Relaxed structures: P6/mmm VB2(10-11) on P-31c Ti3O(10-11)

9 cells of VB2(10-11) on 2 of Ti3O(10-11), with [5-4-1-6] along [1-210]; the film is strained by +4.6% and −3.9% in the plane and +0.1% along its normal. The learned potential PET-MAD placed the film on the substrate, for up to three pairs of terminations. DFT then relaxed up to 6 Å on each side of the interface, with the rest of the substrate held and the rest of the film rigid, and the same atoms of each slab alone.

The interface (108 B, 24 O, 72 Ti and 54 V atoms), relaxed in r2SCAN+rVV10:
258
Lattice="-10.2539 0 0 -2.5635 -10.4518 0 0 0 38.4" pbc="T T F"
Ti -9.233 -6.749 7.699
Ti -4.107 -6.749 7.699
O -7.641 -7.733 8.048
O -2.514 -7.733 8.048
Ti -8.586 -4.022 7.994
Ti -3.459 -4.022 7.994
Ti -9.249 -1.214 8.349
Ti -4.122 -1.214 8.349
Ti -11.269 -8.862 8.603
Ti -6.142 -8.862 8.603
O -7.636 -2.328 8.583
O -2.509 -2.328 8.583
Ti -6.828 -6.012 8.838
Ti -1.701 -6.012 8.838
Ti -5.982 -3.335 9.22
Ti -0.855 -3.335 9.22
O -10.27 -7.192 9.35
O -5.143 -7.192 9.35
Ti -6.845 -0.558 9.498
Ti -1.718 -0.558 9.498
Ti -8.597 -8.359 9.829
Ti -3.47 -8.359 9.829
O -10.248 -1.628 10.043
O -5.121 -1.628 10.043
Ti -9.441 -5.442 10.188
Ti -4.314 -5.442 10.188
Ti -8.554 -2.777 10.536
Ti -3.427 -2.777 10.536
Ti -11.986 -10.312 10.822
Ti -6.859 -10.312 10.822
Ti -11.087 -7.66 11.214
Ti -5.96 -7.66 11.214
Ti -6.817 -4.758 11.51
Ti -1.69 -4.758 11.51
Ti -5.942 -2.128 11.88
Ti -0.815 -2.128 11.88
O -10.268 -5.907 12.044
O -5.141 -5.907 12.044
Ti -9.384 -9.682 12.185
Ti -4.257 -9.682 12.185
Ti -8.562 -7.042 12.576
Ti -3.435 -7.042 12.576
O -10.254 -0.366 12.694
O -5.127 -0.366 12.694
Ti -9.383 -4.157 12.799
Ti -4.257 -4.157 12.799
Ti -8.561 -1.501 13.238
Ti -3.434 -1.501 13.238
O -7.69 -5.285 13.354
O -2.564 -5.285 13.354
Ti -11.951 -9.07 13.467
Ti -6.824 -9.07 13.467
Ti -5.993 -6.453 13.853
Ti -11.128 -6.417 13.86
O -10.272 -10.192 14.045
O -5.129 -10.188 14.055
Ti -6.856 -3.544 14.139
Ti -1.759 -3.521 14.123
Ti -6.014 -0.891 14.528
Ti -0.876 -0.85 14.531
Ti -9.442 -8.433 14.809
Ti -4.327 -8.419 14.938
Ti -8.481 -5.819 15.2
Ti -3.4 -5.795 15.262
Ti -4.288 -2.892 15.543
Ti -9.355 -2.784 15.495
Ti -3.42 -0.279 15.928
O -7.712 -4.06 16.003
O -2.599 -4.005 16.032
Ti -8.531 -0.197 15.982
Ti -12.01 -7.746 16.145
Ti -6.785 -7.89 16.151
Ti -11.117 -5.118 16.447
Ti -6.009 -5.297 16.497
O -10.225 -8.893 16.676
Ti -6.787 -2.345 16.745
Ti -1.757 -2.226 16.694
O -5.069 -8.998 16.8
O -10.272 -3.466 17.04
O -5.133 -3.497 17.321
Ti -8.614 -10.201 17.432
Ti -9.389 -7.155 17.354
Ti -3.336 -10.111 17.463
O -7.675 -8.493 17.838
O -2.555 -8.263 17.871
Ti -8.613 -4.458 17.895
Ti -3.359 -4.469 18.009
Ti -4.319 -7.267 18.186
Ti -5.962 -9.685 18.555
Ti -11.03 -8.904 18.567
Ti -4.602 -1.874 18.558
Ti -8.592 -1.201 18.698
Ti -7.187 -6.805 18.787
Ti -11.748 -6.226 18.764
Ti -10.871 -3.173 18.832
Ti -6.095 -4.27 18.911
B -9.671 -7.292 20.07
B -3.596 -6.08 20.121
B -5.412 -8.333 20.192
B -7.837 -4.999 20.21
B -4.543 -0.29 20.232
B -1.996 -3.87 20.326
B -6.212 -2.609 20.334
B -10.468 -1.517 20.26
B -11.387 -9.69 20.488
V -3.389 -9.807 20.716
V -2.541 -1.686 20.712
V -7.695 -8.649 20.815
V -10.203 -5.161 20.773
V -4.235 -3.969 20.827
V -8.542 -2.906 20.762
V -6.843 -0.492 20.764
B -5.737 -9.91 20.877
B -10.007 -8.789 20.886
B -4.006 -7.596 20.851
V -11.912 -7.52 20.88
B -8.283 -6.5 20.892
V -5.902 -6.26 20.863
B -4.861 -1.797 20.939
B -2.285 -5.371 20.972
B -10.892 -3.002 21.022
B -9.152 -0.756 21.004
B -6.579 -4.125 21.05
B -2.234 -0.128 22.248
B -9.076 -9.425 22.294
B -3.111 -8.268 22.286
B -7.352 -7.109 22.3
B -11.609 -5.97 22.335
B -9.908 -3.645 22.32
B -3.921 -2.439 22.308
B -8.188 -1.339 22.323
B -5.617 -4.771 22.363
V -5.401 -8.434 22.592
V -9.682 -7.281 22.614
V -3.671 -6.128 22.63
V -1.981 -3.819 22.641
V -6.243 -2.61 22.645
V -10.523 -1.486 22.649
V -4.527 -0.304 22.618
V -11.364 -9.636 22.668
V -7.934 -4.977 22.659
B -3.451 -9.781 22.94
B -7.725 -8.611 22.976
B -12.009 -7.466 23.011
B -6.014 -6.284 23.02
B -10.272 -5.143 22.995
B -4.278 -3.952 23
B -8.569 -2.828 22.995
B -2.583 -1.629 22.954
B -6.861 -0.48 22.973
B -12.752 -10.419 24.266
B -6.755 -9.26 24.26
B -11.031 -8.1 24.276
B -5.046 -6.94 24.274
B -9.316 -5.784 24.271
B -3.338 -4.615 24.28
B -7.608 -3.46 24.274
B -1.634 -2.291 24.261
B -5.903 -1.124 24.269
V -9.091 -9.427 24.605
V -3.108 -8.274 24.614
V -7.378 -7.108 24.622
V -11.647 -5.944 24.624
V -5.665 -4.779 24.628
V -9.945 -3.624 24.616
V -3.957 -2.453 24.613
V -8.23 -1.301 24.619
V -2.242 -0.135 24.597
B -11.408 -9.598 24.933
B -5.427 -8.437 24.933
B -9.699 -7.276 24.933
B -3.718 -6.114 24.933
B -7.99 -4.953 24.933
B -2.009 -3.792 24.933
B -6.281 -2.631 24.933
B -10.554 -1.469 24.933
B -4.572 -0.308 24.933
B -10.445 -10.243 26.232
B -4.464 -9.082 26.232
B -8.736 -7.92 26.232
B -2.755 -6.759 26.232
B -7.027 -5.598 26.232
B -11.3 -4.436 26.232
B -5.318 -3.275 26.232
B -9.591 -2.114 26.232
B -3.609 -0.952 26.232
V -12.764 -10.415 26.562
V -6.783 -9.253 26.562
V -11.055 -8.092 26.562
V -5.074 -6.931 26.562
V -9.346 -5.769 26.562
V -3.365 -4.608 26.562
V -7.637 -3.447 26.562
V -1.656 -2.285 26.562
V -5.928 -1.124 26.562
B -9.111 -9.42 26.888
B -3.13 -8.259 26.888
B -7.402 -7.097 26.888
B -11.674 -5.936 26.888
B -5.693 -4.775 26.888
B -9.966 -3.613 26.888
B -3.984 -2.452 26.888
B -8.257 -1.291 26.888
B -2.275 -0.13 26.888
B -8.155 -10.059 28.19
B -12.427 -8.898 28.19
B -6.446 -7.737 28.19
B -10.718 -6.575 28.19
B -4.737 -5.414 28.19
B -9.009 -4.253 28.19
B -3.028 -3.091 28.19
B -7.3 -1.93 28.19
B -1.319 -0.769 28.19
V -10.478 -10.229 28.486
V -4.497 -9.068 28.486
V -8.769 -7.906 28.486
V -2.788 -6.745 28.486
V -7.06 -5.583 28.486
V -11.333 -4.422 28.486
V -5.351 -3.261 28.486
V -9.624 -2.1 28.486
V -3.642 -0.938 28.486
B -12.788 -10.406 28.86
B -6.807 -9.245 28.86
B -11.079 -8.083 28.86
B -5.098 -6.922 28.86
B -9.37 -5.761 28.86
B -3.389 -4.599 28.86
B -7.661 -3.438 28.86
B -1.68 -2.277 28.86
B -5.952 -1.115 28.86
B -5.9 -9.849 30.325
B -10.172 -8.688 30.325
B -4.191 -7.526 30.325
B -8.463 -6.365 30.325
B -2.482 -5.204 30.325
B -6.754 -4.042 30.325
B -0.773 -2.881 30.325
B -5.045 -1.72 30.325
B -9.318 -0.558 30.325
V -8.254 -9.994 30.359
V -2.273 -8.833 30.359
V -6.545 -7.671 30.359
V -10.818 -6.51 30.359
V -4.836 -5.349 30.359
V -9.109 -4.187 30.359
V -3.127 -3.026 30.359
V -7.4 -1.865 30.359
V -1.418 -0.703 30.359
B -10.463 -10.248 30.778
B -4.482 -9.086 30.778
B -8.755 -7.925 30.778
B -2.773 -6.764 30.778
B -7.045 -5.602 30.778
B -11.318 -4.441 30.778
B -5.337 -3.28 30.778
B -9.609 -2.118 30.778
B -3.628 -0.957 30.778

The strained slab of P6/mmm VB2(10-11) alone (108 B and 54 V atoms), relaxed in r2SCAN+rVV10:
162
Lattice="-10.2539 0 0 -2.5635 -10.4518 0 0 0 24" pbc="T T F"
B -11.333 -9.636 6.807
B -5.351 -8.475 6.807
B -9.624 -7.314 6.807
B -3.643 -6.153 6.807
B -7.915 -4.991 6.807
B -1.934 -3.83 6.807
B -6.206 -2.669 6.807
B -10.479 -1.508 6.807
B -4.497 -0.346 6.807
B -5.647 -10.033 7.232
V -3.299 -9.882 7.217
B -9.92 -8.872 7.232
V -7.571 -8.721 7.217
B -3.939 -7.711 7.232
V -11.844 -7.559 7.217
B -8.211 -6.549 7.232
V -5.863 -6.398 7.217
B -2.229 -5.388 7.232
V -10.135 -5.237 7.217
B -6.502 -4.227 7.232
V -4.154 -4.075 7.217
B -10.774 -3.066 7.232
V -8.426 -2.914 7.217
B -4.793 -1.904 7.232
V -2.445 -1.753 7.217
B -9.065 -0.743 7.232
V -6.717 -0.591 7.217
B -9.027 -9.467 8.71
B -3.045 -8.306 8.71
B -7.318 -7.144 8.71
B -11.59 -5.983 8.71
B -5.609 -4.822 8.71
B -9.881 -3.66 8.71
B -3.9 -2.499 8.71
B -8.172 -1.338 8.71
B -2.191 -0.177 8.71
V -11.335 -9.648 9.075
V -5.353 -8.487 9.075
V -9.626 -7.325 9.075
V -3.645 -6.164 9.075
V -7.917 -5.003 9.075
V -1.936 -3.841 9.075
V -6.208 -2.68 9.075
V -10.48 -1.519 9.075
V -4.499 -0.358 9.075
B -3.406 -9.815 9.393
B -7.679 -8.653 9.393
B -11.951 -7.492 9.393
B -5.97 -6.331 9.393
B -10.242 -5.169 9.393
B -4.261 -4.008 9.393
B -8.533 -2.847 9.393
B -2.552 -1.685 9.393
B -6.824 -0.524 9.393
B -6.725 -9.296 10.689
B -10.998 -8.135 10.689
B -5.016 -6.973 10.689
B -9.289 -5.812 10.689
B -3.307 -4.651 10.689
B -7.58 -3.49 10.689
B -1.598 -2.328 10.689
B -5.871 -1.167 10.689
B -10.143 -0.006 10.689
V -9.04 -9.47 11.032
V -3.059 -8.309 11.032
V -7.331 -7.147 11.032
V -11.604 -5.986 11.032
V -5.622 -4.825 11.032
V -9.895 -3.663 11.032
V -3.913 -2.502 11.032
V -8.186 -1.341 11.032
V -2.204 -0.179 11.032
B -11.372 -9.635 11.348
B -5.39 -8.474 11.348
B -9.663 -7.313 11.348
B -3.681 -6.151 11.348
B -7.954 -4.99 11.348
B -1.972 -3.829 11.348
B -6.245 -2.667 11.348
B -10.517 -1.506 11.348
B -4.536 -0.345 11.348
B -10.409 -10.28 12.647
B -4.427 -9.118 12.647
B -8.7 -7.957 12.647
B -2.718 -6.796 12.647
B -6.991 -5.634 12.647
B -11.263 -4.473 12.647
B -5.282 -3.312 12.647
B -9.554 -2.15 12.647
B -3.573 -0.989 12.647
V -6.746 -9.29 12.977
V -11.019 -8.129 12.977
V -5.037 -6.968 12.977
V -9.31 -5.806 12.977
V -3.328 -4.645 12.977
V -7.601 -3.484 12.977
V -1.619 -2.322 12.977
V -5.892 -1.161 12.977
V -10.164 0 12.977
B -9.075 -9.457 13.303
B -3.093 -8.296 13.303
B -7.366 -7.134 13.303
B -11.638 -5.973 13.303
B -5.657 -4.812 13.303
B -9.929 -3.65 13.303
B -3.947 -2.489 13.303
B -8.22 -1.328 13.303
B -2.239 -0.166 13.303
B -8.118 -10.096 14.605
B -12.391 -8.935 14.605
B -6.409 -7.774 14.605
B -10.682 -6.612 14.605
B -4.7 -5.451 14.605
B -8.973 -4.29 14.605
B -2.991 -3.128 14.605
B -7.264 -1.967 14.605
B -1.282 -0.806 14.605
V -10.442 -10.266 14.901
V -4.46 -9.104 14.901
V -8.733 -7.943 14.901
V -2.751 -6.782 14.901
V -7.024 -5.62 14.901
V -11.296 -4.459 14.901
V -5.315 -3.298 14.901
V -9.587 -2.136 14.901
V -3.606 -0.975 14.901
B -12.752 -10.443 15.275
B -6.77 -9.281 15.275
B -11.043 -8.12 15.275
B -5.061 -6.959 15.275
B -9.334 -5.798 15.275
B -3.352 -4.636 15.275
B -7.625 -3.475 15.275
B -1.643 -2.313 15.275
B -5.916 -1.152 15.275
B -5.863 -9.886 16.74
B -10.136 -8.724 16.74
B -4.154 -7.563 16.74
B -8.427 -6.402 16.74
B -2.445 -5.24 16.74
B -6.718 -4.079 16.74
B -0.736 -2.918 16.74
B -5.009 -1.756 16.74
B -9.281 -0.595 16.74
V -8.218 -10.031 16.774
V -2.236 -8.87 16.774
V -6.509 -7.708 16.774
V -10.781 -6.547 16.774
V -4.8 -5.386 16.774
V -9.072 -4.224 16.774
V -3.091 -3.063 16.774
V -7.363 -1.902 16.774
V -1.382 -0.74 16.774
B -10.427 -10.284 17.193
B -4.446 -9.123 17.193
B -8.718 -7.962 17.193
B -2.737 -6.801 17.193
B -7.009 -5.639 17.193
B -11.282 -4.478 17.193
B -5.3 -3.316 17.193
B -9.572 -2.155 17.193
B -3.591 -0.994 17.193

The interface (108 B, 24 O, 72 Ti and 54 V atoms), relaxed in r2SCAN+rVV10:
258
Lattice="-10.2539 0 0 -2.5635 -10.4518 0 0 0 38.4" pbc="T T F"
Ti -6.546 -1.941 7.67
Ti -1.419 -1.941 7.67
Ti -8.595 -9.595 8.022
Ti -3.468 -9.595 8.022
Ti -9.271 -6.762 8.342
Ti -4.144 -6.762 8.342
O -7.656 -7.879 8.596
O -2.529 -7.879 8.596
Ti -8.692 -3.989 8.607
Ti -3.565 -3.989 8.607
Ti -9.387 -1.143 8.876
Ti -4.26 -1.143 8.876
Ti -11.12 -8.882 9.224
Ti -5.993 -8.882 9.224
O -7.677 -2.316 9.292
O -2.55 -2.316 9.292
Ti -6.844 -6.088 9.452
Ti -1.717 -6.088 9.452
Ti -5.992 -3.389 9.941
Ti -0.865 -3.389 9.941
O -10.246 -7.178 10.04
O -5.119 -7.178 10.04
Ti -6.846 -0.56 10.169
Ti -1.719 -0.56 10.169
Ti -8.56 -8.33 10.549
Ti -3.433 -8.33 10.549
O -10.249 -1.627 10.714
O -5.122 -1.627 10.714
Ti -9.407 -5.425 10.824
Ti -4.28 -5.425 10.824
Ti -8.556 -2.766 11.188
Ti -3.429 -2.766 11.188
Ti -11.995 -10.309 11.486
Ti -6.868 -10.309 11.486
Ti -11.071 -7.666 11.874
Ti -5.944 -7.666 11.874
Ti -6.813 -4.777 12.187
Ti -1.686 -4.777 12.187
Ti -5.955 -2.135 12.567
Ti -0.828 -2.135 12.567
O -10.255 -5.911 12.7
O -5.128 -5.911 12.7
Ti -9.388 -9.681 12.856
Ti -4.261 -9.681 12.856
Ti -8.557 -7.04 13.238
Ti -3.43 -7.04 13.238
O -10.254 -0.373 13.351
O -5.127 -0.373 13.351
Ti -9.383 -4.157 13.466
Ti -4.257 -4.157 13.466
Ti -8.559 -1.488 13.898
Ti -3.427 -1.502 13.893
O -7.705 -5.296 14.038
O -2.572 -5.269 14.026
Ti -11.954 -9.063 14.076
Ti -6.813 -9.09 14.122
Ti -11.134 -6.366 14.517
Ti -6.015 -6.443 14.54
O -10.249 -10.165 14.665
O -5.12 -10.22 14.713
Ti -6.883 -3.538 14.797
Ti -1.79 -3.483 14.925
Ti -5.982 -0.886 15.211
Ti -0.842 -0.862 15.263
Ti -9.461 -8.359 15.496
Ti -4.371 -8.455 15.568
Ti -8.539 -5.758 15.941
Ti -3.439 -5.798 15.874
Ti -4.269 -3.013 16.141
Ti -9.45 -2.842 16.137
Ti -3.42 -0.455 16.523
Ti -8.577 -0.186 16.468
Ti -12.099 -7.689 16.732
O -7.68 -4.037 16.669
Ti -6.934 -7.897 16.838
O -2.557 -4.065 16.787
O -10.322 -8.909 17.152
Ti -11.057 -5.126 17.278
Ti -6.891 -2.308 17.347
O -5.221 -9.094 17.37
Ti -6.041 -5.367 17.372
O -5.154 -3.651 17.822
O -10.239 -3.322 17.897
Ti -8.854 -10.224 18.102
Ti -3.487 -10.102 18.215
Ti -1.827 -2.451 18.185
O -7.94 -8.516 18.46
O -2.677 -8.136 18.477
Ti -3.45 -4.842 18.521
Ti -8.527 -4.131 18.542
Ti -4.571 -7.547 18.627
Ti -9 -6.806 18.651
Ti -9.248 -1.468 18.747
Ti -4.681 -1.973 18.778
Ti -6.315 -9.793 18.915
Ti -11.148 -8.841 18.9
B -7.112 -2.568 20.093
B -2.813 -3.633 20.223
B -1.029 -1.374 20.182
B -10.5 -7.287 20.347
B -4.541 -6.005 20.267
B -5.274 -0.302 20.298
B -12.239 -9.677 20.48
B -6.143 -8.353 20.465
B -8.821 -4.989 20.463
V -8.479 -8.632 20.733
V -2.553 -7.476 20.745
V -11.074 -5.111 20.736
V -6.824 -6.253 20.785
V -5.118 -3.939 20.831
V -7.624 -0.459 20.804
V -4.257 -9.725 20.889
B -3.155 -5.202 20.881
B -7.434 -4.086 20.881
B -1.423 -2.899 20.88
V -9.337 -2.823 20.907
B -5.711 -1.806 20.931
V -3.319 -1.552 20.878
B -4.814 -7.526 20.999
B -9.149 -6.505 21.006
B -6.549 -9.888 21.096
B -10.886 -8.775 21.083
B -9.965 -0.715 21.051
B -9.877 -9.401 22.348
B -8.17 -7.094 22.327
B -2.221 -5.894 22.265
B -6.497 -4.727 22.304
B -10.785 -3.579 22.316
B -4.773 -2.412 22.325
B -3.895 -8.197 22.356
B -9.02 -1.287 22.38
B -3.045 -0.079 22.408
V -2.822 -3.74 22.608
V -12.219 -9.585 22.698
V -6.218 -8.366 22.702
V -10.514 -7.239 22.671
V -4.506 -6.051 22.655
V -8.793 -4.942 22.672
V -7.107 -2.593 22.652
V -1.092 -1.442 22.675
V -5.37 -0.273 22.681
B -4.266 -9.711 23.041
B -8.545 -8.578 23.012
B -2.564 -7.385 23.002
B -6.847 -6.233 22.99
B -11.129 -5.089 22.964
B -5.148 -3.915 22.998
B -9.426 -2.784 23.043
B -3.433 -1.596 23.039
B -7.684 -0.452 23.023
B -3.326 -10.373 24.32
B -7.594 -9.215 24.303
B -11.868 -8.049 24.297
B -5.889 -6.876 24.3
B -10.17 -5.725 24.291
B -4.175 -4.563 24.288
B -8.448 -3.412 24.305
B -2.468 -2.248 24.304
B -6.734 -1.091 24.302
V -9.924 -9.383 24.646
V -3.939 -8.212 24.648
V -8.22 -7.058 24.637
V -2.223 -5.893 24.629
V -6.509 -4.734 24.632
V -10.786 -3.582 24.645
V -4.8 -2.413 24.649
V -9.067 -1.253 24.657
V -3.084 -0.086 24.663
B -12.246 -9.55 24.964
B -6.265 -8.388 24.964
B -10.538 -7.227 24.964
B -4.556 -6.066 24.964
B -8.829 -4.904 24.964
B -2.847 -3.743 24.964
B -7.119 -2.582 24.964
B -1.138 -1.42 24.964
B -5.411 -0.259 24.964
B -11.283 -10.194 26.263
B -5.302 -9.033 26.263
B -9.574 -7.872 26.263
B -3.593 -6.71 26.263
B -7.865 -5.549 26.263
B -1.884 -4.388 26.263
B -6.156 -3.226 26.263
B -10.429 -2.065 26.263
B -4.447 -0.904 26.263
V -3.348 -10.366 26.593
V -7.621 -9.205 26.593
V -11.893 -8.043 26.593
V -5.912 -6.882 26.593
V -10.184 -5.721 26.593
V -4.203 -4.559 26.593
V -8.475 -3.398 26.593
V -2.494 -2.237 26.593
V -6.766 -1.075 26.593
B -9.949 -9.371 26.919
B -3.968 -8.21 26.919
B -8.24 -7.049 26.919
B -2.259 -5.887 26.919
B -6.531 -4.726 26.919
B -10.804 -3.565 26.919
B -4.822 -2.403 26.919
B -9.095 -1.242 26.919
B -3.113 -0.081 26.919
B -8.993 -10.011 28.222
B -3.011 -8.849 28.222
B -7.284 -7.688 28.222
B -11.556 -6.527 28.222
B -5.575 -5.365 28.222
B -9.847 -4.204 28.222
B -3.866 -3.043 28.222
B -8.138 -1.881 28.222
B -2.157 -0.72 28.222
V -11.317 -10.18 28.518
V -5.335 -9.019 28.518
V -9.607 -7.857 28.518
V -3.626 -6.696 28.518
V -7.899 -5.535 28.518
V -1.917 -4.373 28.518
V -6.19 -3.212 28.518
V -10.462 -2.051 28.518
V -4.481 -0.889 28.518
B -3.372 -10.357 28.891
B -7.645 -9.196 28.891
B -11.917 -8.034 28.891
B -5.936 -6.873 28.891
B -10.208 -5.712 28.891
B -4.227 -4.551 28.891
B -8.499 -3.389 28.891
B -2.518 -2.228 28.891
B -6.79 -1.067 28.891
V -9.093 -9.945 30.39
B -6.738 -9.8 30.357
V -3.111 -8.784 30.39
B -11.01 -8.639 30.357
V -7.384 -7.623 30.39
B -5.029 -7.478 30.357
V -11.656 -6.461 30.39
B -9.302 -6.316 30.357
V -5.675 -5.3 30.39
B -3.32 -5.155 30.357
V -9.947 -4.139 30.39
B -7.593 -3.994 30.357
V -3.966 -2.977 30.39
B -1.611 -2.832 30.357
V -8.238 -1.816 30.39
B -5.883 -1.671 30.357
V -2.257 -0.655 30.39
B -10.156 -0.51 30.357
B -11.302 -10.199 30.809
B -5.32 -9.037 30.809
B -9.593 -7.876 30.809
B -3.611 -6.715 30.809
B -7.884 -5.554 30.809
B -1.902 -4.392 30.809
B -6.175 -3.231 30.809
B -10.447 -2.07 30.809
B -4.466 -0.908 30.809
